Relaxed surfaces of ZnMg6B30Hf11Cd3Na (P31m)

Miller indices refer to the conventional cell with roughly a = 5.4 Å, c = 25.3 Å. A slab's termination, or an adsorbate's site, needn't be the most stable one. Unless it was free, the lattice is the bulk crystal's, which may come from another functional.

A (0001) slab (30 B, 3 Cd, 11 Hf, 6 Mg, 1 Na and 1 Zn atoms), relaxed in r2SCAN with the first 42 atoms held:
52
Lattice="5.3992 0 0 -2.6996 4.6759 0 0 0 37.7141" pbc="T T F"
B 1.806 0 12.007
B 3.593 0 12.007
B -0.903 1.564 12.007
B 0.903 1.564 12.007
B -1.796 3.111 12.007
B 1.796 3.111 12.007
Mg 0 0 13.725
Hf 2.7 1.559 13.725
Hf 0 3.117 13.725
B 1.798 0 15.482
B 3.602 0 15.483
B -0.899 1.557 15.482
B 0.899 1.557 15.483
B -1.801 3.119 15.483
B 1.801 3.119 15.482
Hf 0 0 17.241
Hf 2.7 1.559 17.224
Hf 0 3.117 17.224
B 1.801 0 18.979
B 3.599 0 18.979
B -0.9 1.559 18.979
B 0.9 1.559 18.979
B -1.799 3.116 18.979
B 1.799 3.116 18.979
Hf 0 0 20.734
Hf 2.7 1.559 20.723
Hf 0 3.117 20.723
B 1.799 0 22.466
B 3.6 0 22.465
B -0.9 1.558 22.466
B 0.9 1.558 22.465
B -1.8 3.118 22.465
B 1.8 3.118 22.466
Hf 0 0 24.208
Hf 2.7 1.559 24.211
Hf 0 3.117 24.211
B 1.8 0 25.956
B 3.599 0 25.954
B -0.9 1.559 25.956
B 0.9 1.559 25.954
B -1.799 3.117 25.954
B 1.799 3.117 25.956
Na 0 0 7.749
Mg 2.7 1.559 10.299
Mg 0 3.117 10.299
Zn 0 0 10.503
Mg 0 0 27.689
Mg 2.7 1.559 27.689
Mg 0 3.117 27.689
Cd 1.8 0 30.282
Cd -0.9 1.559 30.282
Cd 1.799 3.117 30.282

A (10-10) slab (90 B, 9 Cd, 33 Hf, 18 Mg, 3 Na and 3 Zn atoms), relaxed in r2SCAN with the first 52 atoms held:
156
Lattice="5.3992 0 0 0 25.4795 0 0 0 27.4707" pbc="T T F"
Zn 2.7 0.191 12.176
B 0.893 1.775 12.176
B 4.506 1.775 12.176
Mg 2.7 3.493 12.176
B 0.902 5.251 12.176
B 4.497 5.25 12.176
Hf 2.7 7.009 12.176
B 0.899 8.747 12.176
B 4.5 8.746 12.176
Hf 2.7 10.502 12.176
B 0.9 12.233 12.176
B 4.499 12.234 12.176
Hf 2.7 13.976 12.176
B 0.899 15.722 12.176
B 4.5 15.724 12.176
Mg 2.7 17.452 12.176
Cd 4.516 19.982 12.176
Na 2.7 22.748 12.176
Mg 0 0.103 13.734
B 1.796 1.775 13.74
B 3.603 1.775 13.74
Hf 0 3.493 13.734
B 1.801 5.25 13.733
B 3.598 5.251 13.733
Hf 0 6.992 13.734
B 1.799 8.746 13.735
B 3.6 8.747 13.735
Hf 0 10.491 13.734
B 1.8 12.234 13.734
B 3.599 12.233 13.734
Hf 0 13.979 13.734
B 1.799 15.724 13.735
B 3.6 15.722 13.735
Mg 0 17.451 13.734
Cd 1.792 19.982 13.749
Mg 2.7 0.103 15.293
B 0.903 1.775 15.287
B 4.496 1.775 15.287
Hf 2.7 3.493 15.293
B 0.899 5.251 15.295
B 4.5 5.25 15.295
Hf 2.7 6.992 15.293
B 0.9 8.747 15.292
B 4.499 8.746 15.292
Hf 2.7 10.491 15.293
B 0.9 12.233 15.293
B 4.5 12.234 15.293
Hf 2.7 13.979 15.293
B 0.9 15.722 15.293
B 4.499 15.724 15.293
Mg 2.7 17.451 15.293
Cd 4.491 19.982 15.279
Zn 0.008 0.931 6.996
Mg 5.397 3.682 7.344
Mg 5.366 17.113 7.26
Hf 5.398 7.09 7.405
Hf 5.398 10.485 7.394
Hf 5.391 13.895 7.424
B 1.827 8.759 7.517
B 3.57 8.759 7.517
B 1.825 12.228 7.515
B 3.565 12.228 7.515
B 1.881 5.279 7.587
B 3.518 5.28 7.586
B 3.508 15.727 7.607
B 1.88 15.758 7.614
B 1.9 1.51 7.673
B 3.516 1.523 7.667
Na 2.288 21.674 8.032
Hf 2.701 3.481 8.993
B 0.888 5.284 9.027
B 4.512 5.284 9.027
Hf 2.699 7.035 9.014
B 0.891 8.759 9.025
B 4.506 8.759 9.025
Hf 2.698 10.492 9.001
B 0.888 12.214 9.019
B 4.504 12.214 9.02
Hf 2.693 13.937 9.024
B 0.882 15.638 9.045
B 4.508 15.633 9.047
Mg 2.724 17.496 8.976
Cd 4.797 19.854 9.03
B 0.894 1.736 9.088
B 4.517 1.737 9.089
Mg 2.742 25.372 9.212
Cd 5.071 22.722 9.694
B 1.817 1.789 10.629
B 3.591 1.791 10.63
Hf 0.003 3.512 10.614
B 1.804 5.251 10.604
B 3.596 5.251 10.604
Hf 0 7.005 10.612
B 1.795 8.748 10.607
B 3.603 8.748 10.606
Hf 5.398 10.487 10.617
B 1.795 12.222 10.606
B 3.601 12.222 10.605
Hf 5.397 13.945 10.613
B 1.806 15.69 10.615
B 3.591 15.692 10.614
Mg 0.012 17.392 10.557
Cd 1.888 19.932 10.625
Mg 0.015 0.034 10.657
Na 0.415 22.789 16.225
Zn 0.002 0.238 16.787
B 1.812 1.79 16.849
B 3.586 1.787 16.849
Mg 5.399 3.53 16.848
B 1.8 5.27 16.85
B 3.598 5.269 16.851
Hf 5.399 7.027 16.855
B 1.796 8.746 16.87
B 3.601 8.746 16.871
Hf 5.398 10.487 16.855
B 1.795 12.219 16.863
B 3.6 12.22 16.864
Hf 5.396 13.942 16.854
B 1.804 15.685 16.854
B 3.592 15.688 16.855
Mg 0.013 17.397 16.914
Cd 1.866 19.949 16.965
Cd 3.116 22.479 18.155
B 0.874 1.833 18.41
B 4.523 1.835 18.41
Hf 2.697 3.529 18.423
B 0.886 5.29 18.427
B 4.511 5.29 18.427
B 4.504 12.208 18.449
Hf 2.692 13.936 18.446
B 0.88 15.638 18.426
B 4.507 15.631 18.424
Cd 4.647 19.866 18.381
Mg 2.709 25.464 18.379
Hf 2.698 7.009 18.454
B 0.889 8.746 18.458
B 4.507 8.746 18.458
Hf 2.697 10.48 18.472
B 0.886 12.208 18.45
Mg 2.714 17.464 18.492
B 1.886 1.712 19.826
B 3.512 1.718 19.828
B 1.837 5.242 19.922
B 3.56 5.243 19.922
B 1.874 15.745 19.864
B 3.508 15.715 19.87
Hf 5.398 3.607 20.021
B 1.831 8.752 19.956
B 3.564 8.751 19.956
B 1.825 12.22 19.952
B 3.563 12.22 19.953
Hf 5.389 13.891 20.048
Hf 5.398 7.025 20.055
Hf 5.396 10.464 20.073
Mg 5.362 17.091 20.231
Mg 5.394 0.521 20.325

A (0001) slab (60 B, 6 Cd, 22 Hf, 12 Mg, 2 Na and 2 Zn atoms), relaxed in r2SCAN with the first 90 atoms held:
104
Lattice="5.3992 0 0 0 9.3517 0 0 0 40.4795" pbc="T T F"
B 1.806 0 12.007
B 3.593 0 12.007
B 0.903 1.564 12.007
B 4.496 1.564 12.007
B 1.796 3.111 12.007
B 3.603 3.111 12.007
B 0.893 4.676 12.007
B 4.506 4.676 12.007
B 1.796 6.24 12.007
B 3.603 6.24 12.007
B 0.903 7.787 12.007
B 4.496 7.787 12.007
Mg 0 0 13.725
Hf 2.7 1.559 13.725
Hf 0 3.117 13.725
Mg 2.7 4.676 13.725
Hf 0 6.234 13.725
Hf 2.7 7.793 13.725
B 1.798 0 15.482
B 3.602 0 15.483
B 0.899 1.557 15.483
B 4.5 1.557 15.482
B 1.801 3.119 15.482
B 3.598 3.119 15.483
B 0.902 4.676 15.483
B 4.497 4.676 15.482
B 1.801 6.233 15.482
B 3.598 6.233 15.483
B 0.899 7.795 15.483
B 4.5 7.795 15.482
Hf 0 0 17.241
Hf 2.7 1.559 17.224
Hf 0 3.117 17.224
Hf 2.7 4.676 17.241
Hf 0 6.234 17.224
Hf 2.7 7.793 17.224
B 1.801 0 18.979
B 3.599 0 18.979
B 0.9 1.559 18.979
B 4.499 1.559 18.979
B 1.799 3.116 18.979
B 3.6 3.116 18.979
B 0.899 4.676 18.979
B 4.5 4.676 18.979
B 1.799 6.235 18.979
B 3.6 6.235 18.979
B 0.9 7.792 18.979
B 4.499 7.792 18.979
Hf 0 0 20.734
Hf 2.7 1.559 20.723
Hf 0 3.117 20.723
Hf 2.7 4.676 20.734
Hf 0 6.234 20.723
Hf 2.7 7.793 20.723
B 1.799 0 22.466
B 3.6 0 22.465
B 0.9 1.558 22.465
B 4.5 1.558 22.466
B 1.8 3.118 22.466
B 3.599 3.118 22.465
B 0.9 4.676 22.465
B 4.499 4.676 22.466
B 1.8 6.234 22.466
B 3.599 6.234 22.465
B 0.9 7.793 22.465
B 4.5 7.793 22.466
Hf 0 0 24.208
Hf 2.7 1.559 24.211
Hf 0 3.117 24.211
Hf 2.7 4.676 24.208
Hf 0 6.234 24.211
Hf 2.7 7.793 24.211
B 1.8 0 25.956
B 3.599 0 25.954
B 0.9 1.559 25.954
B 4.499 1.559 25.956
B 1.799 3.117 25.956
B 3.6 3.117 25.954
B 0.899 4.676 25.954
B 4.5 4.676 25.956
B 1.799 6.235 25.956
B 3.6 6.235 25.954
B 0.9 7.793 25.954
B 4.499 7.793 25.956
Mg 0 0 27.684
Mg 2.7 1.559 27.683
Mg 0 3.117 27.683
Mg 2.7 4.676 27.684
Mg 0 6.234 27.683
Mg 2.7 7.793 27.683
Na 0.008 0 7.745
Mg 2.7 1.567 10.32
Mg 0 3.128 10.336
Mg 0 6.224 10.336
Mg 2.7 7.785 10.32
Zn 2.7 4.676 10.36
Zn 0 0 10.487
Cd 1.774 3.034 30.159
Cd 4.564 4.676 30.239
Cd 1.774 6.317 30.159
Cd 1.759 0 30.273
Cd 4.456 1.547 30.281
Cd 4.456 7.805 30.281
Na 2.515 4.676 32.659

A (10-11) slab (90 B, 9 Cd, 33 Hf, 18 Mg, 3 Na and 3 Zn atoms), relaxed in r2SCAN with the first 83 atoms held:
156
Lattice="5.3992 0 0 2.6996 25.905 0 0 0 30.8524" pbc="T T F"
Hf 2.7 6.049 11.813
B 1.799 14.903 11.852
B 3.6 14.901 11.852
B 0.899 7.759 12.126
B 4.5 7.759 12.126
Mg 2.7 24.881 12.099
Mg 5.399 16.602 12.164
B 1.796 0.619 12.407
B 3.603 0.62 12.407
Hf 2.7 9.485 12.443
Cd 7.191 19.094 12.607
Hf 5.399 2.31 12.711
B 4.499 11.189 12.756
B 6.299 11.188 12.756
B 1.801 4.039 13.026
B 3.598 4.039 13.027
Hf 2.7 12.902 13.07
Hf 5.399 5.752 13.343
B 4.5 14.622 13.386
B 6.299 14.62 13.385
Mg 5.399 24.599 13.632
B 1.799 7.477 13.66
B 3.6 7.478 13.66
Mg 2.7 16.322 13.698
B 0.903 0.341 13.928
B 4.496 0.34 13.928
Hf 5.399 9.194 13.974
Hf 2.7 2.029 14.244
Cd 4.516 18.81 14.154
B 1.8 10.908 14.289
B 3.599 10.907 14.288
B 0.899 3.757 14.563
B 4.5 3.757 14.563
Hf 5.399 12.624 14.604
Na 2.7 21.53 14.653
Hf 2.7 5.47 14.876
B 1.799 14.341 14.919
B 3.6 14.338 14.919
B 0.9 7.196 15.192
B 4.499 7.196 15.192
Mg 5.399 16.039 15.23
Zn 2.7 24.405 15.181
B 1.806 0.058 15.467
B 3.593 0.058 15.467
Hf 2.7 8.912 15.507
Cd 7.191 18.526 15.701
Mg 5.399 1.748 15.777
B 4.5 10.626 15.822
B 6.299 10.626 15.822
B 1.798 3.476 16.094
B 3.602 3.476 16.094
Hf 2.7 12.343 16.137
Hf 5.399 5.205 16.412
B 4.499 14.059 16.451
B 6.299 14.057 16.451
B 1.801 6.915 16.725
B 3.599 6.915 16.725
Mg 5.399 24.037 16.698
Mg 2.7 15.758 16.764
Hf 5.399 8.641 17.042
B 3.603 25.681 17.006
B 7.196 25.681 17.006
Cd 4.491 18.25 17.206
Hf 2.7 1.466 17.31
B 1.799 10.345 17.355
B 3.6 10.344 17.355
B 0.899 3.195 17.626
B 4.5 3.195 17.625
Hf 5.399 12.058 17.669
Hf 2.7 4.908 17.942
B 1.8 13.778 17.985
B 3.599 13.776 17.984
Mg 2.7 23.755 18.231
B 0.9 6.634 18.259
B 4.499 6.633 18.259
Mg 5.399 15.478 18.297
B 4.496 25.401 18.527
B 6.302 25.402 18.527
Hf 2.7 8.35 18.573
Hf 5.399 1.185 18.843
Cd 7.215 17.966 18.753
B 4.5 10.064 18.888
B 6.299 10.063 18.887
Mg 2.701 0.319 7.251
B 0.82 1.429 7.918
B 4.581 1.429 7.919
Hf 2.701 3.285 8.074
B 0.86 4.885 8.477
B 4.54 4.884 8.476
Hf 2.7 6.659 8.673
B 4.534 8.339 9.09
B 6.265 8.339 9.09
Mg 2.699 25.451 9.096
Hf 2.699 10.054 9.287
B 1.826 1.288 9.35
B 3.575 1.288 9.351
Hf 5.4 2.926 9.639
B 4.531 11.762 9.721
B 6.267 11.762 9.72
Hf 2.7 13.442 9.94
B 1.813 4.659 9.952
B 3.587 4.66 9.952
Hf 5.399 6.35 10.242
Mg 2.71 16.653 10.287
B 4.588 15.204 10.444
B 6.219 15.203 10.436
B 1.809 8.056 10.559
B 3.59 8.056 10.559
Zn 5.406 25.262 10.596
Na 5.737 22.18 10.833
B 0.892 0.945 10.878
B 4.508 0.948 10.879
Hf 5.399 9.773 10.859
Mg 2.7 2.643 11.19
B 1.81 11.476 11.193
B 3.591 11.474 11.193
Cd 4.353 19.28 11.212
B 0.897 4.345 11.5
B 4.502 4.346 11.5
Hf 5.401 13.175 11.51
Na 5.936 20.919 18.066
B 1.811 2.944 19.185
B 3.589 2.945 19.185
Hf 2.702 11.749 19.202
Hf 5.4 4.668 19.507
B 6.294 13.446 19.526
B 4.506 13.453 19.528
B 1.809 6.354 19.818
B 3.591 6.354 19.818
Mg 2.68 15.124 19.911
B 3.517 25.028 19.957
B 7.282 25.027 19.958
Hf 5.4 8.051 20.146
Cd 4.262 18.659 20.072
B 1.81 9.745 20.449
B 3.594 9.744 20.448
Zn 5.399 24.309 20.514
Mg 2.7 1.102 20.585
B 0.817 2.69 20.597
B 4.583 2.689 20.597
Hf 5.403 11.425 20.754
Hf 2.7 4.416 21.108
B 1.817 13.093 21.077
B 3.589 13.084 21.074
B 0.869 6.079 21.298
B 4.53 6.079 21.297
Mg 5.397 14.758 21.495
Cd 6.43 17.504 21.522
Hf 2.7 7.748 21.734
B 4.533 9.467 21.929
B 6.272 9.465 21.93
Hf 2.703 11.078 22.343
Cd 3.625 16.907 22.326
B 4.584 12.835 22.518
B 6.227 12.856 22.522
Mg 2.724 14.117 23.193

A (10-11) slab (150 B, 15 Cd, 55 Hf, 30 Mg, 5 Na and 5 Zn atoms), relaxed in r2SCAN with the first 83 atoms held:
260
Lattice="5.3992 0 0 2.6996 25.905 0 0 0 40.0505" pbc="T T F"
Hf 5.399 5.205 16.412
B 4.499 14.059 16.451
B 6.299 14.057 16.451
B 1.801 6.915 16.725
B 3.599 6.915 16.725
Mg 5.399 24.037 16.698
Mg 2.7 15.758 16.764
Hf 5.399 8.641 17.042
B 3.603 25.681 17.006
B 7.196 25.681 17.006
Cd 4.491 18.25 17.206
Hf 2.7 1.466 17.31
B 1.799 10.345 17.355
B 3.6 10.344 17.355
B 0.899 3.195 17.626
B 4.5 3.195 17.625
Hf 5.399 12.058 17.669
Hf 2.7 4.908 17.942
B 1.8 13.778 17.985
B 3.599 13.776 17.984
Mg 2.7 23.755 18.231
B 0.9 6.634 18.259
B 4.499 6.633 18.259
Mg 5.399 15.478 18.297
B 4.496 25.401 18.527
B 6.302 25.402 18.527
Hf 2.7 8.35 18.573
Hf 5.399 1.185 18.843
Cd 7.215 17.966 18.753
B 4.5 10.064 18.888
B 6.299 10.063 18.887
B 1.801 2.913 19.162
B 3.598 2.913 19.162
Hf 2.7 11.78 19.203
Na 5.399 20.686 19.252
Hf 5.399 4.626 19.475
B 4.499 13.497 19.518
B 6.299 13.494 19.518
B 1.799 6.352 19.791
B 3.6 6.352 19.791
Mg 2.7 15.195 19.83
Zn 5.399 23.561 19.78
Hf 5.399 8.068 20.106
B 3.593 25.119 20.066
B 7.206 25.119 20.066
Cd 4.491 17.682 20.3
Mg 2.7 0.904 20.376
B 1.8 9.782 20.421
B 3.599 9.782 20.421
B 0.902 2.632 20.693
B 4.497 2.632 20.693
Hf 5.399 11.499 20.736
Hf 2.7 4.361 21.011
B 3.6 13.213 21.05
B 1.799 13.216 21.05
B 0.899 6.071 21.324
B 4.5 6.071 21.324
Mg 2.7 23.193 21.297
Mg 5.399 14.914 21.363
Hf 2.7 7.797 21.641
B 4.496 24.837 21.605
B 6.302 24.837 21.605
Cd 7.191 17.406 21.805
Hf 5.399 0.622 21.909
B 4.499 9.501 21.954
B 6.299 9.5 21.954
B 1.801 2.351 22.225
B 3.598 2.351 22.225
Hf 2.7 11.214 22.268
Hf 5.399 4.064 22.541
B 4.5 12.934 22.584
B 6.299 12.932 22.583
Mg 5.399 22.911 22.83
B 1.799 5.789 22.858
B 3.6 5.79 22.858
Mg 2.7 14.634 22.896
B 3.603 24.558 23.126
B 7.196 24.557 23.126
Hf 5.399 7.506 23.172
Hf 2.7 0.341 23.442
Cd 4.516 17.122 23.352
B 1.8 9.22 23.487
B 3.599 9.219 23.486
Mg 2.699 0.308 7.288
B 0.819 1.446 7.934
B 4.579 1.446 7.934
Hf 2.699 3.286 8.078
B 0.861 4.888 8.481
B 4.537 4.888 8.481
Hf 2.699 6.654 8.664
B 4.532 8.322 9.072
B 6.265 8.321 9.072
Mg 2.699 25.467 9.114
Hf 2.698 10.022 9.263
B 1.824 1.312 9.367
B 3.573 1.313 9.367
Hf 5.399 2.941 9.653
B 4.527 11.709 9.689
B 6.269 11.707 9.69
Hf 2.698 13.356 9.882
B 1.813 4.673 9.96
B 3.585 4.673 9.96
Mg 2.698 16.497 10.116
Hf 5.399 6.35 10.242
B 4.578 15.086 10.361
B 6.211 15.103 10.365
B 1.809 8.05 10.547
B 3.59 8.05 10.547
Zn 5.396 25.314 10.594
Na 5.31 22.317 10.7
Hf 5.399 9.746 10.847
B 0.889 0.978 10.896
B 4.509 0.976 10.895
Mg 2.699 2.668 11.206
B 1.809 11.433 11.173
B 3.59 11.432 11.173
B 0.898 4.371 11.512
B 4.501 4.371 11.512
Hf 5.4 13.112 11.482
Cd 3.306 18.934 11.678
Hf 2.699 6.083 11.818
B 1.81 14.8 11.777
B 3.583 14.789 11.776
Mg 5.356 16.602 11.978
B 0.901 7.766 12.112
B 4.497 7.766 12.112
Mg 2.699 24.888 12.099
Cd 6.075 19.67 12.318
B 1.797 0.65 12.415
B 3.601 0.648 12.414
Hf 2.699 9.467 12.436
Hf 5.399 2.353 12.735
B 4.496 11.164 12.739
B 6.301 11.162 12.739
B 1.8 4.072 13.04
B 3.599 4.072 13.04
Hf 2.698 12.859 13.048
B 4.503 14.566 13.342
B 6.29 14.569 13.341
Hf 5.399 5.771 13.364
Mg 2.688 16.272 13.559
Mg 5.398 24.601 13.628
B 1.799 7.484 13.658
B 3.599 7.484 13.658
B 0.899 0.362 13.935
B 4.499 0.36 13.934
Hf 5.399 9.186 13.983
Na 2.745 21.545 14.246
Hf 2.699 2.049 14.251
B 1.799 10.893 14.281
B 3.599 10.893 14.28
Cd 4.364 18.683 14.392
B 0.898 3.773 14.572
B 4.501 3.773 14.572
Hf 5.399 12.606 14.604
Hf 2.7 5.477 14.886
B 1.804 14.324 14.891
B 3.595 14.321 14.89
B 0.899 7.2 15.195
B 4.5 7.201 15.195
Mg 5.399 15.979 15.162
Zn 2.703 24.394 15.182
B 1.805 0.063 15.465
B 3.594 0.061 15.465
Hf 2.699 8.91 15.514
Cd 7.082 18.512 15.647
Mg 5.399 1.753 15.783
B 4.499 10.623 15.821
B 6.299 10.621 15.82
B 1.798 3.482 16.101
B 3.601 3.482 16.101
Hf 2.699 12.339 16.132
B 0.897 2.065 23.762
B 4.502 2.066 23.762
Hf 5.399 10.932 23.809
Na 7.317 19.847 23.879
Hf 2.699 3.774 24.072
B 3.597 12.648 24.135
B 1.799 12.655 24.137
Zn 2.679 22.737 24.293
B 0.899 5.496 24.389
B 4.499 5.497 24.388
Mg 5.39 14.351 24.458
Hf 2.699 7.21 24.699
B 4.511 24.275 24.657
B 6.292 24.288 24.657
Mg 5.402 0.062 24.975
B 4.499 8.919 25.02
B 6.298 8.918 25.02
B 1.797 1.781 25.298
B 3.602 1.784 25.298
Hf 2.698 10.634 25.342
Cd 2.573 17.026 25.416
Hf 5.399 3.515 25.604
B 4.497 12.35 25.67
B 6.294 12.349 25.671
Mg 5.413 22.293 25.836
B 1.8 5.209 25.926
B 3.599 5.209 25.926
Mg 2.689 14.05 26.045
Hf 5.399 6.92 26.229
Cd 4.269 19.416 26.242
B 3.595 24.003 26.173
B 7.219 24.003 26.174
Cd 5.418 16.61 26.495
Hf 5.404 25.689 26.509
B 1.798 8.617 26.556
B 3.599 8.616 26.556
B 0.896 1.49 26.838
B 4.504 1.491 26.838
Hf 5.397 10.322 26.862
Hf 2.699 3.209 27.148
B 1.794 12.026 27.209
B 3.594 12.023 27.211
Mg 2.785 21.918 27.209
B 0.903 4.916 27.465
B 4.495 4.916 27.465
Mg 5.368 13.696 27.583
B 4.523 23.673 27.686
B 6.297 23.667 27.683
Hf 2.699 6.619 27.77
B 0.902 8.313 28.095
B 4.496 8.314 28.095
Hf 2.701 25.352 28.094
B 1.812 1.228 28.394
B 3.586 1.227 28.394
Hf 2.698 10.007 28.409
Cd 3.343 16.146 28.427
Na 6.792 18.934 28.445
Hf 5.398 2.941 28.722
B 4.503 11.695 28.745
B 6.284 11.689 28.742
B 1.806 4.634 29.023
B 3.592 4.634 29.023
B 3.527 23.2 29.049
B 7.307 23.156 29.029
Mg 2.665 13.3 29.1
Hf 5.399 6.32 29.356
Cd 6.07 15.814 29.612
Zn 5.411 22.45 29.569
B 1.808 8.009 29.657
B 3.591 8.01 29.657
Mg 5.388 25.241 29.745
B 0.815 0.954 29.808
B 4.58 0.951 29.805
Hf 5.401 9.691 29.969
Hf 2.699 2.704 30.315
B 1.81 11.352 30.289
B 3.588 11.354 30.286
B 0.872 4.351 30.507
B 4.527 4.351 30.507
Mg 5.394 13.111 30.731
Hf 2.699 6.017 30.942
B 0.87 7.738 31.139
B 4.531 7.738 31.138
Cd 3.093 15.136 31.316
Hf 2.702 9.351 31.548
B 4.582 11.132 31.727
B 6.22 11.151 31.726
Mg 2.718 12.363 32.426

A (10-11) slab (90 B, 9 Cd, 33 Hf, 18 Mg, 3 Na and 3 Zn atoms), relaxed in r2SCAN with the first 58 atoms held:
156
Lattice="5.3992 0 0 2.6996 25.905 0 0 0 28.5223" pbc="T T F"
B 0.902 4.32 11.782
B 4.497 4.32 11.782
Hf 5.399 13.187 11.824
Hf 2.7 6.049 12.099
B 1.799 14.903 12.139
B 3.6 14.901 12.138
B 0.899 7.759 12.413
B 4.5 7.759 12.413
Mg 2.7 24.881 12.386
Mg 5.399 16.602 12.451
B 1.796 0.619 12.693
B 3.603 0.62 12.693
Hf 2.7 9.485 12.73
Cd 7.191 19.094 12.894
Hf 5.399 2.31 12.998
B 4.499 11.189 13.042
B 6.299 11.188 13.042
B 1.801 4.039 13.313
B 3.598 4.039 13.313
Hf 2.7 12.902 13.357
Hf 5.399 5.752 13.629
B 4.5 14.622 13.672
B 6.299 14.62 13.672
B 1.799 7.477 13.947
B 3.6 7.478 13.947
Mg 5.399 24.599 13.919
Mg 2.7 16.322 13.984
B 0.903 0.341 14.215
B 4.496 0.34 14.215
Hf 5.399 9.194 14.261
Cd 4.516 18.81 14.441
Hf 2.7 2.029 14.531
B 1.8 10.908 14.575
B 3.599 10.907 14.575
B 0.899 3.757 14.85
B 4.5 3.757 14.849
Hf 5.399 12.624 14.89
Na 2.7 21.53 14.94
Hf 2.7 5.47 15.162
B 1.799 14.341 15.206
B 3.6 14.338 15.205
B 0.9 7.196 15.478
B 4.499 7.196 15.478
Mg 5.399 16.039 15.517
Zn 2.7 24.405 15.468
B 1.806 0.058 15.753
B 3.593 0.058 15.754
Hf 2.7 8.912 15.794
Cd 7.191 18.526 15.988
Mg 5.399 1.748 16.064
B 4.5 10.626 16.109
B 6.299 10.626 16.108
B 1.798 3.476 16.381
B 3.602 3.476 16.381
Hf 2.7 12.343 16.423
Hf 5.399 5.205 16.698
B 4.499 14.059 16.738
B 6.299 14.057 16.737
Hf 5.398 7.023 7.523
Mg 2.7 0.244 7.635
Mg 2.664 17.205 7.664
B 1.828 8.553 7.818
B 3.569 8.554 7.818
B 4.615 15.896 7.82
B 6.153 15.871 7.821
Hf 5.397 10.351 8.043
B 0.828 1.512 8.186
B 4.571 1.513 8.186
Hf 2.7 3.241 8.353
B 1.83 12.022 8.466
B 3.56 12.021 8.466
Hf 5.389 13.701 8.645
B 0.872 5.025 8.725
B 4.527 5.026 8.725
Hf 2.699 6.615 9.006
B 1.814 15.464 9.066
B 3.567 15.464 9.062
B 0.893 8.349 9.328
B 4.504 8.35 9.329
Mg 2.698 25.494 9.327
Mg 5.413 17.296 9.479
B 1.818 1.334 9.642
B 3.581 1.334 9.642
Hf 2.698 10.035 9.592
Cd 2.055 19.562 9.818
Hf 5.399 2.982 9.889
B 4.501 11.753 9.943
B 6.292 11.752 9.943
Na 5.471 22.467 9.924
B 1.8 4.642 10.224
B 3.599 4.642 10.223
Hf 2.696 13.452 10.243
Hf 5.399 6.349 10.585
B 4.515 15.163 10.609
B 6.277 15.164 10.608
Zn 5.4 25.393 10.775
B 1.8 8.045 10.874
B 3.599 8.045 10.874
Mg 2.718 16.841 10.894
B 0.888 0.954 11.151
B 4.511 0.956 11.151
Hf 5.398 9.759 11.193
Cd 4.631 19.504 11.337
Mg 2.7 2.656 11.474
B 1.796 11.472 11.497
B 3.601 11.472 11.497
Cd 2.793 21.943 11.653
Mg 5.403 23.951 16.894
B 1.798 6.909 17.023
B 3.6 6.909 17.024
Cd 5.364 20.94 16.962
Mg 2.718 15.685 17.078
Hf 5.398 8.623 17.329
B 3.593 25.7 17.251
B 7.207 25.701 17.251
Hf 2.7 1.487 17.604
B 1.797 10.334 17.645
B 3.598 10.333 17.645
Cd 4.683 18.147 17.838
B 0.891 3.196 17.936
B 4.508 3.196 17.936
Hf 5.396 12.016 17.927
Mg 2.709 23.64 18.241
Hf 2.699 4.918 18.276
B 1.785 13.707 18.284
B 3.606 13.711 18.288
B 0.893 6.632 18.575
B 4.504 6.632 18.575
Mg 5.388 15.339 18.748
B 4.509 25.346 18.755
B 6.292 25.345 18.754
Hf 2.698 8.343 18.93
Na 2.638 20.459 18.967
Hf 5.4 1.082 19.152
B 4.507 10.025 19.188
B 6.286 10.022 19.189
Cd 2.099 17.428 19.229
B 1.814 2.906 19.501
B 3.584 2.905 19.5
Hf 2.694 11.75 19.512
B 4.532 13.32 19.781
B 6.249 13.298 19.773
Hf 5.399 4.678 19.866
B 1.841 6.368 20.046
B 3.556 6.368 20.045
B 3.518 24.825 20.112
B 7.285 24.82 20.11
Mg 2.66 14.697 20.381
Hf 5.396 8.034 20.469
Zn 5.401 24.089 20.648
Mg 2.698 0.947 20.69
B 1.824 9.823 20.691
B 3.569 9.822 20.693
B 0.773 2.621 20.784
B 4.626 2.621 20.784
Hf 5.394 11.363 20.994
